Relaxed point defects in HgCd2Se3 (Cc)

Each is one defect in a periodic cell, named by the atoms that it adds and removes. Nearby atoms may have rearranged, and its site needn't be the most stable one. Unless it was free, the lattice is the bulk crystal's, which may come from another functional.

As in place of one Se atom (AsCd16Hg8Se23, charge +1), relaxed in r2SCAN+rVV10:
48
Lattice="6.2462 -6.4851 -7.0659 6.2462 6.4851 -7.0659 8.7305 -6.4851 7.0616" pbc="T T T"
Hg 11.291 -1.028 -10.658
Se 10.221 -3.293 -9.804
Se 13.827 -1.072 -9.759
Se 10.218 1.162 -9.712
Cd 9.915 -3.189 -7.191
Hg 6.325 -5.449 -7.122
Cd 13.682 -1.04 -7.131
Cd 6.342 3.269 -7.113
Hg 13.645 -5.28 -7.009
Cd 17.31 -3.335 -6.994
Hg 9.785 0.83 -7.022
As 8.263 -1.19 -6.906
Se 8.805 -5.39 -6.221
Se 12.377 -3.139 -6.196
Se 12.366 1.052 -6.223
Se 8.808 3.231 -6.232
Se 16.145 -5.508 -6.088
Hg 11.921 -7.567 -3.662
Cd 8.783 -5.398 -3.59
Cd 12.566 -3.286 -3.577
Cd 5.039 -3.163 -3.585
Cd 5.054 0.996 -3.591
Cd 12.564 1.11 -3.614
Cd 8.772 3.257 -3.613
Cd 16.439 -9.723 -3.47
Cd 16.466 -5.416 -3.45
Hg 8.827 -1.062 -2.978
Se 7.525 -3.264 -2.663
Se 15.04 -3.324 -2.687
Se 3.757 -1.074 -2.683
Se 11.389 -1.08 -2.66
Se 7.525 1.131 -2.653
Se 11.237 -9.821 -2.591
Se 11.244 -5.328 -2.57
Se 15.713 -7.58 -2.034
Cd 7.386 -3.309 0.009
Cd 3.736 -1.082 -0.045
Cd 11.266 -1.066 0.001
Hg 10.974 -5.312 0.147
Cd 14.377 -7.532 0.399
Se 13.759 -1.099 0.809
Se 13.565 -9.901 0.869
Se 9.912 -7.6 0.859
Se 13.549 -5.182 0.868
Se 6.242 -1.076 0.861
Se 9.852 -3.087 0.963
Hg 9.943 -7.581 3.533
Se 8.792 -5.341 4.35

As in place of one Se atom (AsCd16Hg8Se23, charge +3), relaxed in r2SCAN+rVV10:
48
Lattice="6.2462 -6.4851 -7.0659 6.2462 6.4851 -7.0659 8.7305 -6.4851 7.0616" pbc="T T T"
Hg 11.451 -0.961 -10.685
Cd 15.111 -3.264 -10.567
Se 10.206 -3.184 -9.778
Se 13.888 -1.094 -9.715
Se 10.179 1.134 -9.703
As 8.426 -1.277 -7.294
Cd 9.975 -3.529 -7.169
Cd 13.668 -1.005 -7.099
Cd 6.331 3.313 -7.069
Hg 13.635 -5.215 -7.027
Cd 17.389 -3.304 -6.977
Hg 9.541 0.973 -7.011
Se 12.214 1.02 -6.261
Se 8.723 -5.53 -6.153
Se 12.351 -3.105 -6.158
Se 8.798 3.3 -6.154
Se 16.145 -5.445 -6.125
Hg 11.988 -7.554 -3.699
Cd 12.519 1.108 -3.672
Cd 8.851 -5.402 -3.513
Cd 16.457 -5.268 -3.533
Cd 12.53 -3.28 -3.54
Cd 5.05 -3.132 -3.503
Cd 5.053 1.018 -3.512
Hg 8.856 -1.094 -2.906
Se 3.709 -1.054 -2.685
Se 7.536 1.112 -2.655
Se 11.341 -9.783 -2.559
Se 7.532 -3.287 -2.639
Se 14.997 -3.305 -2.626
Se 11.404 -1.061 -2.625
Se 11.31 -5.361 -2.52
Se 15.719 -7.568 -2.119
Hg 15.009 -11.964 -0.132
Cd 3.839 -1.089 -0.072
Cd 7.328 -3.372 0.028
Cd 11.217 -1.058 0.023
Cd 14.155 -7.501 0.129
Hg 10.97 -5.315 0.174
Se 6.311 -1.055 0.85
Se 13.712 -1.077 0.838
Se 13.678 -9.86 0.919
Se 9.91 -7.602 0.87
Se 13.598 -5.179 0.928
Se 9.817 -3.108 0.949
Hg 9.896 -7.609 3.521
Cd 10.2 -3.37 3.531
Se 8.742 -5.368 4.325

As in place of one Se atom (AsCd16Hg8Se23, charge +2, atomic moments summing to 0.6 μB), relaxed in r2SCAN+rVV10:
48
Lattice="6.2462 -6.4851 -7.0659 6.2462 6.4851 -7.0659 8.7305 -6.4851 7.0616" pbc="T T T"
Cd 15.06 -3.247 -10.584
Hg 11.366 -0.991 -10.633
Se 10.219 -3.268 -9.816
Se 13.858 -1.074 -9.723
Se 10.201 1.166 -9.695
Cd 9.916 -3.426 -7.218
As 8.356 -1.215 -7.169
Cd 13.662 -1.013 -7.112
Cd 6.314 3.307 -7.108
Hg 13.607 -5.23 -7.003
Cd 17.356 -3.333 -6.98
Hg 9.595 1.02 -7.015
Se 8.745 -5.48 -6.165
Se 12.326 -3.109 -6.182
Se 12.249 1.033 -6.247
Se 8.759 3.336 -6.153
Se 16.127 -5.485 -6.127
Hg 11.984 -7.558 -3.67
Cd 12.54 1.115 -3.657
Cd 12.543 -3.296 -3.568
Cd 5.066 0.98 -3.578
Cd 8.826 -5.395 -3.528
Cd 16.492 -5.311 -3.528
Cd 5.056 -3.137 -3.545
Hg 8.877 -1.065 -2.942
Se 7.541 -3.259 -2.661
Se 15.014 -3.32 -2.668
Se 3.719 -1.066 -2.689
Se 11.299 -9.799 -2.568
Se 11.425 -1.074 -2.642
Se 7.53 1.11 -2.648
Se 11.289 -5.352 -2.526
Se 15.724 -7.566 -2.128
Hg 15.024 -11.985 -0.107
Cd 3.808 -1.073 -0.067
Cd 7.34 -3.364 0.007
Cd 11.245 -1.067 0.01
Cd 14.185 -7.547 0.106
Hg 10.978 -5.328 0.191
Se 13.633 -9.891 0.892
Se 9.902 -7.615 0.863
Se 13.6 -5.211 0.872
Se 9.825 -3.106 0.937
Se 6.288 -1.075 0.861
Se 13.719 -1.093 0.85
Hg 9.9 -7.591 3.527
Cd 10.213 -3.326 3.535
Se 8.762 -5.346 4.334

As in place of one Se atom (AsCd32Hg16Se47, charge -1), relaxed in r2SCAN+rVV10:
96
Lattice="7.4884 -12.9701 -0.0022 7.4884 12.9701 -0.0022 -5.0041 0 14.1297" pbc="T T T"
Hg 7.543 -11.812 0.019
Cd 7.553 -3.252 -0.003
Hg 7.503 1.075 0.004
Hg 11.103 -5.629 0.125
As 9.889 -7.742 0.725
Se 6.186 -9.699 0.901
Se 6.228 -5.364 0.901
Se 2.471 -3.241 0.895
Se 10.03 -3.224 0.87
Se 6.245 -1.112 0.863
Se 13.746 -1.047 0.862
Se 2.548 1.035 0.906
Se 10.006 1.079 0.889
Se 6.276 3.254 0.904
Se 9.952 5.393 0.863
Se 6.222 7.61 0.865
Hg 2.518 5.396 3.231
Cd 6.284 -9.738 3.544
Cd 6.272 -5.399 3.543
Cd 9.969 -3.25 3.504
Cd 2.502 -3.249 3.532
Hg 6.243 -1.073 3.523
Cd 2.454 1.109 3.549
Cd 9.971 1.085 3.524
Cd 6.228 3.292 3.547
Hg 10.013 5.403 3.522
Cd 6.224 7.533 3.495
Hg 6.233 11.852 3.525
Se 5.02 -7.57 4.422
Se 8.763 -5.425 4.392
Se 4.983 -3.257 4.428
Se 1.258 -1.091 4.424
Se 8.749 -1.079 4.425
Se 4.975 1.107 4.387
Se 12.468 1.085 4.391
Se 8.724 3.234 4.423
Se 4.957 5.418 4.443
Se 8.717 7.571 4.393
Se 4.972 9.689 4.426
Se 1.258 3.263 4.461
Hg 4.994 -11.867 7.044
Hg 8.731 -5.407 7.025
Hg 4.988 1.104 7.034
Cd 5 -7.562 7.054
Hg 1.26 -5.407 7.05
Cd 4.993 -3.24 7.064
Cd 1.249 -1.101 7.057
Cd 8.734 -1.059 7.062
Cd 1.246 3.243 7.085
Cd 8.75 3.252 7.059
Cd 4.957 5.418 7.067
Cd 4.988 9.719 7.06
Se 7.482 -3.214 7.934
Se 3.738 -1.084 7.936
Se 11.228 -1.085 7.93
Se 0.012 1.062 7.937
Se 7.46 5.394 7.908
Se 3.735 -9.7 7.969
Se 7.477 -7.573 7.958
Se 3.758 -5.404 7.953
Se -0.014 -3.237 7.959
Se 7.494 1.099 7.95
Se 3.73 3.26 7.98
Se 3.741 7.578 7.977
Cd 3.763 -9.706 10.617
Cd 3.78 -5.416 10.593
Cd 0.005 -3.264 10.595
Cd 7.498 -3.217 10.562
Hg 3.753 -1.107 10.598
Cd 0.004 1.052 10.562
Cd 7.485 1.106 10.585
Cd 3.725 3.246 10.618
Hg 7.495 5.408 10.555
Hg -0.076 5.469 10.63
Cd 3.711 7.554 10.611
Hg 3.749 11.908 10.591
Se 2.483 -7.553 11.464
Se 6.239 -5.318 11.51
Se 2.486 -3.279 11.483
Se -1.231 -1.098 11.481
Se 6.26 -1.06 11.476
Se 2.486 1.075 11.467
Se 9.973 1.112 11.471
Se -1.229 3.197 11.455
Se 6.219 3.242 11.478
Se 2.472 5.399 11.487
Se 6.214 7.569 11.461
Se 2.489 9.729 11.478
Cd 2.429 -7.531 14.122
Hg -1.264 -5.407 14.124
Cd -1.25 -1.126 14.12
Cd 6.252 -1.068 14.117
Cd -1.204 3.198 14.115
Cd 6.205 3.247 14.114
Cd 2.443 5.45 14.126
Cd 2.475 9.752 14.119

As in place of one Se atom (AsCd32Hg16Se47, atomic moments summing to 0.7 μB), relaxed in r2SCAN+rVV10:
96
Lattice="7.4884 -12.9701 -0.0022 7.4884 12.9701 -0.0022 -5.0041 0 14.1297" pbc="T T T"
Hg 7.5 -11.846 0.005
Cd 7.526 -3.253 0.005
Cd 3.745 -1.061 -0.002
Cd 11.245 -1.114 -0.004
Hg 11.251 -5.608 0.057
As 9.89 -7.646 0.741
Se 6.168 -9.727 0.911
Se 6.242 -5.391 0.895
Se 10.016 -3.289 0.87
Se 2.499 -3.208 0.89
Se 6.233 -1.105 0.876
Se 13.732 -1.071 0.872
Se 9.984 1.041 0.887
Se 2.52 1.117 0.896
Se 6.263 3.258 0.904
Se 9.97 5.392 0.868
Se 6.282 7.603 0.883
Hg 2.482 5.421 3.25
Cd 6.267 -5.4 3.537
Cd 9.97 -3.268 3.509
Cd 2.5 -3.237 3.529
Hg 6.238 -1.071 3.544
Cd 2.462 1.124 3.544
Cd 9.971 1.077 3.524
Hg 10.001 5.405 3.533
Cd 6.221 7.53 3.523
Hg 6.234 11.867 3.542
Cd 6.278 -9.734 3.556
Cd 6.223 3.289 3.555
Se 5.015 -7.565 4.416
Se 8.751 -5.424 4.422
Se 4.985 -3.259 4.42
Se 1.264 -1.071 4.411
Se 8.752 -1.095 4.412
Se 4.973 1.106 4.39
Se 12.465 1.088 4.395
Se 8.722 3.226 4.412
Se 4.939 5.412 4.426
Se 8.722 7.582 4.39
Se 4.973 9.695 4.415
Se 1.259 3.274 4.451
Cd 4.987 -7.556 7.047
Cd 1.243 -1.083 7.047
Hg 4.989 1.099 7.046
Hg 4.987 -11.874 7.053
Hg 1.25 -5.398 7.052
Hg 8.737 -5.405 7.072
Cd 4.992 -3.242 7.058
Cd 8.732 -1.072 7.05
Cd 1.247 3.244 7.074
Cd 8.742 3.243 7.051
Cd 4.967 5.415 7.052
Cd 4.992 9.727 7.05
Se 7.47 -7.578 7.945
Se 7.476 -3.216 7.944
Se 3.734 -1.085 7.93
Se 11.222 -1.09 7.927
Se 0.007 1.075 7.945
Se 7.498 1.085 7.946
Se 7.465 5.393 7.907
Se 3.733 -9.702 7.955
Se 3.754 -5.398 7.955
Se -0.013 -3.221 7.954
Se 3.731 3.262 7.966
Se 3.755 7.577 7.968
Cd 3.739 -9.714 10.597
Cd 3.756 -5.408 10.593
Cd -0.001 -3.246 10.592
Cd 7.504 -3.217 10.576
Hg 3.748 -1.106 10.589
Cd -0.002 1.06 10.571
Cd 7.479 1.088 10.583
Cd 3.734 3.248 10.599
Hg 7.472 5.4 10.559
Hg -0.043 5.457 10.604
Cd 3.725 7.554 10.599
Hg 3.745 11.899 10.585
Se 2.475 -7.558 11.462
Se 6.234 -5.339 11.485
Se 2.478 -3.266 11.493
Se -1.24 -1.081 11.493
Se 6.25 -1.073 11.488
Se 2.48 1.083 11.46
Se 9.968 1.1 11.469
Se -1.252 3.22 11.456
Se 6.215 3.226 11.485
Se 2.483 5.399 11.486
Se 6.219 7.579 11.465
Se 2.491 9.72 11.483
Cd 2.412 -7.593 14.104
Hg -1.258 -5.401 14.125
Hg 2.487 1.063 14.113
Cd -1.186 3.244 14.088
Cd 6.185 3.218 14.12
Cd 2.476 5.428 14.122
Cd 2.506 9.764 14.117

Ag in place of one Cd atom (AgCd31Hg16Se48, charge -1), relaxed in r2SCAN+rVV10:
96
Lattice="7.4884 -12.9701 -0.0022 7.4884 12.9701 -0.0022 -5.0041 0 14.1297" pbc="T T T"
Hg 7.57 -11.881 0.033
Cd 7.496 -7.565 0.008
Hg 3.734 -5.387 0.024
Hg 11.217 -5.415 0.028
Cd 7.495 -3.232 0.005
Cd 11.251 -1.073 -0.001
Hg 7.476 1.089 0.02
Cd 3.736 3.209 0.009
Cd 11.252 3.238 0.003
Cd 7.486 5.401 -0.001
Cd 7.497 9.733 0.015
Se 6.239 -9.714 0.893
Se 9.987 -7.585 0.886
Se 6.264 -5.4 0.885
Se 2.501 -3.212 0.894
Se 9.985 -3.217 0.887
Se 6.236 -1.097 0.877
Se 13.728 -1.083 0.873
Se 2.542 1.083 0.931
Se 10.006 1.082 0.882
Se 6.237 3.27 0.902
Se 9.984 5.389 0.866
Se 6.262 7.566 0.885
Cd 6.268 -9.725 3.549
Cd 6.23 -5.4 3.528
Cd 9.989 -3.239 3.53
Ag 2.488 1.074 3.544
Cd 9.995 1.072 3.524
Hg 9.975 5.404 3.54
Cd 6.231 7.542 3.529
Cd 2.485 -3.21 3.55
Hg 6.222 -1.023 3.566
Cd 6.24 3.225 3.56
Hg 2.423 5.352 3.582
Hg 6.299 11.855 3.564
Se 5.002 -7.561 4.413
Se 8.724 -5.374 4.402
Se 4.991 -3.252 4.412
Se 1.288 -1.067 4.416
Se 8.765 -1.085 4.414
Se 4.953 1.107 4.382
Se 12.48 1.08 4.388
Se 1.242 3.187 4.421
Se 8.744 3.223 4.419
Se 4.991 5.4 4.409
Se 8.728 7.576 4.395
Se 4.977 9.69 4.418
Cd 4.99 -7.552 7.049
Cd 1.235 -1.085 7.019
Hg 5.005 1.086 7.004
Cd 1.244 3.251 7.028
Cd 4.977 5.398 7.045
Hg 4.991 -11.885 7.058
Hg 1.232 -5.398 7.062
Hg 8.717 -5.394 7.068
Cd 4.983 -3.229 7.053
Cd 8.735 -1.071 7.051
Cd 8.742 3.237 7.06
Cd 4.994 9.715 7.056
Se 7.478 -7.573 7.947
Se 3.756 -5.397 7.949
Se 3.731 -1.08 7.935
Se 11.229 -1.099 7.932
Se 0.021 1.083 7.947
Se 7.476 5.388 7.931
Se 3.742 -9.702 7.954
Se -0.011 -3.226 7.965
Se 7.473 -3.212 7.96
Se 7.51 1.082 7.961
Se 3.733 3.253 7.952
Se 3.753 7.56 7.954
Cd 3.745 -9.727 10.599
Cd 3.737 -5.408 10.589
Cd 0.002 -3.241 10.6
Cd 7.485 -3.239 10.603
Hg 3.732 -1.08 10.587
Cd -0.003 1.076 10.575
Cd 7.486 1.072 10.591
Cd 3.743 3.243 10.579
Hg -0.016 5.402 10.611
Hg 7.473 5.4 10.603
Cd 3.735 7.553 10.592
Hg 3.728 11.889 10.607
Se 2.507 -7.565 11.489
Se 6.226 -5.387 11.481
Se 2.49 -3.261 11.49
Se -1.232 -1.086 11.473
Se 6.249 -1.082 11.486
Se 2.487 1.097 11.475
Se 9.968 1.097 11.47
Se -1.252 3.223 11.487
Se 6.228 3.22 11.486
Se 2.509 5.397 11.487
Se 6.228 7.579 11.476
Se 2.486 9.701 11.493
Cd -1.271 -1.036 14.12

Ag in place of one Cd atom (AgCd31Hg16Se48, charge +1), relaxed in r2SCAN+rVV10:
96
Lattice="7.4884 -12.9701 -0.0022 7.4884 12.9701 -0.0022 -5.0041 0 14.1297" pbc="T T T"
Hg 7.595 -11.893 0.025
Cd 7.477 -7.587 0.009
Hg 3.748 -5.374 -0.002
Hg 11.241 -5.428 0.005
Cd 11.228 -1.077 0.005
Hg 7.476 1.081 0.001
Cd 3.749 3.207 -0.001
Cd 11.244 3.241 0.005
Cd 7.482 9.755 0.007
Se 6.233 -9.738 0.901
Se 9.973 -7.605 0.882
Se 6.252 -5.404 0.889
Se 2.482 -3.199 0.893
Se 9.976 -3.242 0.887
Se 6.224 -1.099 0.878
Se 13.714 -1.069 0.885
Se 9.981 1.084 0.888
Se 6.227 3.261 0.897
Se 9.979 5.407 0.867
Se 6.258 7.569 0.889
Se 2.539 1.081 0.96
Cd 6.232 -9.738 3.539
Cd 6.234 -5.389 3.522
Cd 9.986 -3.273 3.518
Cd 2.505 -3.186 3.526
Hg 6.25 -1.019 3.535
Cd 9.961 1.071 3.52
Cd 6.255 3.212 3.533
Hg 2.479 5.325 3.539
Hg 9.991 5.422 3.52
Cd 6.236 7.547 3.522
Hg 6.27 11.865 3.55
Ag 2.434 1.093 3.552
Se 4.914 1.101 4.349
Se 5.004 -7.554 4.421
Se 8.728 -5.433 4.403
Se 4.989 -3.228 4.414
Se 8.752 -1.108 4.419
Se 1.254 -1.033 4.434
Se 12.451 1.076 4.396
Se 1.209 3.183 4.448
Se 8.736 3.241 4.42
Se 4.997 5.382 4.41
Se 8.732 7.614 4.396
Se 4.975 9.693 4.421
Hg 5.023 1.086 6.955
Cd 4.97 5.391 7.048
Hg 4.986 -11.883 7.051
Cd 4.979 -7.565 7.06
Hg 1.24 -5.406 7.062
Hg 8.726 -5.386 7.068
Cd 4.977 -3.228 7.054
Cd 1.236 -1.066 7.06
Cd 8.728 -1.077 7.058
Cd 1.248 3.238 7.073
Cd 8.737 3.239 7.061
Cd 4.989 9.728 7.062
Se 7.473 -7.573 7.938
Se 3.75 -5.398 7.949
Se 3.734 -1.066 7.926
Se 11.219 -1.095 7.937
Se 3.737 3.236 7.949
Se 7.465 5.393 7.932
Se 3.75 7.562 7.947
Se 3.73 -9.708 7.963
Se -0.013 -3.225 7.952
Se 7.462 -3.223 7.961
Se -0.005 1.085 7.972
Se 7.497 1.082 7.956
Cd 3.733 -9.741 10.604
Cd 3.725 -5.413 10.587
Cd 0.001 -3.24 10.59
Cd 7.485 -3.247 10.606
Hg 3.74 -1.077 10.581
Cd -0.023 1.078 10.606
Cd 7.463 1.075 10.593
Cd 3.738 3.237 10.584
Hg 0.002 5.397 10.598
Hg 7.485 5.396 10.599
Cd 3.728 7.569 10.586
Hg 3.731 11.903 10.601
Se 2.499 -7.572 11.498
Se 6.216 -5.403 11.476
Se 2.48 -3.257 11.487
Se -1.249 -1.09 11.488
Se 6.238 -1.09 11.497
Se 2.469 1.092 11.475
Se 9.949 1.091 11.484
Se -1.271 3.23 11.496
Se 6.215 3.227 11.495
Se 2.503 5.401 11.488
Se 6.22 7.581 11.466
Se 2.479 9.713 11.497
Cd 2.491 -3.244 14.123
Cd -1.266 -1.043 14.119
Cd 2.482 5.404 14.124

Ag in place of one Cd atom (AgCd31Hg16Se48, atomic moments summing to 0.7 μB), relaxed in r2SCAN+rVV10:
96
Lattice="7.4884 -12.9701 -0.0022 7.4884 12.9701 -0.0022 -5.0041 0 14.1297" pbc="T T T"
Hg 7.574 -11.89 0.025
Cd 7.487 -7.576 0
Hg 3.741 -5.387 0.011
Hg 11.227 -5.416 0.014
Cd 11.244 -1.071 -0.004
Hg 7.476 1.084 0.009
Cd 11.251 3.235 -0.002
Cd 7.489 9.742 0.005
Se 6.239 -9.725 0.893
Se 9.979 -7.595 0.883
Se 6.259 -5.403 0.882
Se 2.491 -3.205 0.89
Se 9.982 -3.224 0.884
Se 6.233 -1.098 0.877
Se 13.724 -1.078 0.878
Se 2.537 1.083 0.927
Se 9.994 1.083 0.88
Se 6.233 3.265 0.895
Se 9.983 5.392 0.866
Se 6.26 7.567 0.882
Cd 6.245 -9.734 3.538
Cd 6.23 -5.396 3.52
Cd 9.99 -3.252 3.522
Cd 2.497 -3.197 3.534
Hg 6.236 -1.025 3.549
Ag 2.474 1.079 3.527
Cd 9.981 1.071 3.516
Cd 6.248 3.22 3.541
Hg 9.982 5.409 3.53
Cd 6.231 7.543 3.52
Hg 2.452 5.338 3.559
Hg 6.278 11.865 3.555
Se 5.006 -7.561 4.418
Se 8.726 -5.409 4.403
Se 4.989 -3.24 4.416
Se 8.757 -1.095 4.419
Se 1.268 -1.038 4.427
Se 4.938 1.104 4.372
Se 12.464 1.079 4.397
Se 1.225 3.171 4.435
Se 8.739 3.228 4.421
Se 4.992 5.387 4.412
Se 8.73 7.6 4.398
Se 4.981 9.694 4.422
Cd 1.237 -1.071 7.05
Hg 5.006 1.086 6.989
Hg 4.983 -11.884 7.06
Cd 4.982 -7.559 7.058
Hg 1.234 -5.404 7.068
Hg 8.72 -5.39 7.073
Cd 4.98 -3.23 7.058
Cd 8.73 -1.069 7.057
Cd 1.247 3.24 7.058
Cd 8.737 3.234 7.063
Cd 4.975 5.395 7.051
Cd 4.988 9.722 7.064
Se 7.475 -7.575 7.938
Se 3.733 -1.075 7.932
Se 11.221 -1.096 7.938
Se 7.47 5.387 7.934
Se 3.733 -9.705 7.959
Se 3.751 -5.398 7.95
Se -0.012 -3.224 7.957
Se 7.468 -3.215 7.96
Se 0.004 1.084 7.961
Se 7.498 1.082 7.958
Se 3.735 3.245 7.951
Se 3.75 7.561 7.952
Cd 3.738 -9.735 10.6
Cd 3.733 -5.413 10.588
Cd 0.003 -3.241 10.597
Cd 7.485 -3.238 10.602
Hg 3.736 -1.078 10.586
Cd -0.01 1.075 10.591
Cd 7.478 1.072 10.589
Cd 3.741 3.239 10.581
Hg -0.009 5.4 10.604
Hg 7.477 5.396 10.601
Cd 3.733 7.559 10.59
Hg 3.728 11.896 10.606
Se 2.502 -7.57 11.488
Se 6.223 -5.391 11.474
Se 2.488 -3.262 11.486
Se -1.241 -1.088 11.477
Se 6.243 -1.083 11.489
Se 2.48 1.095 11.474
Se 9.959 1.095 11.474
Se -1.263 3.225 11.485
Se 6.221 3.219 11.487
Se 2.506 5.398 11.483
Se 6.226 7.579 11.469
Se 2.482 9.706 11.491
Cd 2.493 -3.24 14.125
Cd -1.263 -1.043 14.115
Cd -1.258 3.214 14.126
Cd 2.486 5.404 14.12

Na in place of one Cd atom (Cd15Hg8NaSe24, charge +1), loosely relaxed in r2SCAN+rVV10:
48
Lattice="6.2462 -6.4851 -7.0659 6.2462 6.4851 -7.0659 8.7305 -6.4851 7.0616" pbc="T T T"
Cd 14.979 -3.169 -10.542
Hg 11.355 -1.31 -10.036
Se 13.892 -0.902 -9.786
Se 10.041 1.07 -9.764
Se 9.851 -3.375 -9.568
Cd 13.86 -0.898 -7.18
Hg 9.877 1.097 -7.113
Hg 13.828 -5.379 -7.04
Cd 6.326 -1.163 -7.023
Cd 6.308 3.373 -7.027
Cd 10.214 -3.174 -6.925
Se 12.749 -3.098 -6.262
Se 16.355 -5.388 -6.16
Se 12.45 1.084 -6.224
Se 8.801 -1.109 -6.121
Se 8.799 3.321 -6.145
Se 9.524 -5.398 -5.557
Na 6.849 -5.468 -4.592
Hg 12.363 -7.48 -3.662
Cd 12.365 -3.28 -3.665
Cd 12.369 1.077 -3.61
Cd 16.119 -9.553 -3.509
Cd 16.259 -5.425 -3.517
Se 10.689 -5.393 -3.45
Hg 8.639 -1.178 -3.393
Cd 5.057 1.078 -3.435
Cd 5.028 -3.094 -3.222
Se 7.575 -3.464 -2.749
Se 11.262 -9.702 -2.636
Se 14.847 -7.467 -2.593
Se 14.824 -3.383 -2.593
Se 11.249 -1.108 -2.638
Se 7.55 1.116 -2.646
Se 3.654 -0.984 -2.521
Hg 14.332 -11.934 -0.422
Cd 7.591 -3.422 -0.155
Cd 11.347 -9.724 0.003
Cd 11.339 -1.057 0.001
Cd 4.009 -1.117 0.116
Hg 11.387 -5.375 0.695
Se 6.536 -1.198 0.78
Se 10.069 -7.591 0.902
Se 10.04 -3.183 0.899
Se 13.815 -9.758 1.036
Se 13.948 -5.387 0.959
Se 13.789 -1.044 1.076
Hg 9.88 -7.79 3.585
Se 8.722 -5.397 4.191

Na in place of one Cd atom (Cd31Hg16NaSe48, charge -1), relaxed in r2SCAN+rVV10:
96
Lattice="7.4884 -12.9701 -0.0022 7.4884 12.9701 -0.0022 -5.0041 0 14.1297" pbc="T T T"
Hg 7.59 -11.891 0.016
Cd 7.497 -7.595 0.011
Hg 3.75 -5.383 0.025
Hg 11.239 -5.416 0.024
Cd 7.495 -3.249 0.006
Cd 11.236 -1.061 0.007
Hg 7.452 1.074 0.033
Cd 11.254 3.227 0.006
Cd 7.484 5.412 0.003
Cd 7.496 9.764 0.013
Se 2.565 1.083 0.823
Se 6.244 -9.736 0.904
Se 9.986 -7.587 0.895
Se 6.266 -5.42 0.893
Se 2.493 -3.21 0.904
Se 9.984 -3.218 0.885
Se 6.222 -1.118 0.893
Se 13.723 -1.065 0.886
Se 9.979 1.086 0.898
Se 6.225 3.275 0.903
Se 9.985 5.384 0.861
Se 6.268 7.584 0.894
Cd 6.242 -5.384 3.534
Cd 10.002 -3.234 3.521
Na 2.452 1.067 3.52
Cd 9.99 1.064 3.538
Hg 10.003 5.393 3.519
Cd 6.21 7.549 3.535
Cd 6.239 -9.698 3.552
Cd 2.483 -3.261 3.555
Hg 6.239 -1.021 3.574
Cd 6.277 3.238 3.551
Hg 2.444 5.333 3.583
Hg 6.329 11.852 3.563
Se 5.003 -7.539 4.435
Se 8.736 -5.378 4.386
Se 4.983 -3.243 4.422
Se 8.762 -1.089 4.432
Se 5.013 1.123 4.395
Se 12.493 1.078 4.375
Se 8.759 3.218 4.435
Se 4.989 5.386 4.42
Se 8.71 7.547 4.391
Se 4.982 9.701 4.431
Se 1.262 -1.16 4.484
Se 1.177 3.252 4.481
Hg 5.031 -11.885 7.018
Hg 1.247 -5.414 7.041
Hg 8.736 -5.377 7.03
Hg 5.015 1.089 6.993
Cd 4.982 -7.555 7.068
Cd 4.979 -3.223 7.055
Cd 1.217 -1.114 7.078
Cd 8.739 -1.068 7.065
Cd 8.748 3.227 7.07
Cd 1.235 3.273 7.076
Cd 4.967 5.384 7.052
Cd 4.989 9.717 7.063
Se 3.749 -9.718 7.948
Se 7.47 -7.539 7.943
Se 3.725 -1.072 7.931
Se 11.237 -1.086 7.924
Se 7.468 5.376 7.929
Se 3.749 -5.392 7.959
Se -0.025 -3.266 7.975
Se 7.468 -3.209 7.956
Se 0.024 1.082 7.96
Se 7.503 1.08 7.968
Se 3.725 3.241 7.964
Se 3.748 7.557 7.958
Cd 3.75 -9.741 10.586
Cd 3.736 -5.418 10.595
Cd 0.006 -3.285 10.605
Cd 7.497 -3.226 10.592
Hg 3.732 -1.077 10.578
Cd -0.02 1.076 10.594
Cd 7.47 1.074 10.601
Cd 3.728 3.236 10.598
Hg 0.004 5.439 10.594
Hg 7.499 5.381 10.583
Cd 3.735 7.573 10.593
Hg 3.747 11.906 10.587
Se 2.511 -7.583 11.495
Se 6.225 -5.367 11.483
Se 2.488 -3.269 11.495
Se -1.23 -1.108 11.455
Se 6.237 -1.082 11.498
Se 2.468 1.089 11.49
Se 9.963 1.095 11.467
Se -1.252 3.247 11.46
Se 6.215 3.218 11.495
Se 2.507 5.41 11.494
Se 6.225 7.548 11.482
Se 2.489 9.722 11.495
Cd -1.261 -1.067 14.088
Cd -1.258 3.238 14.097
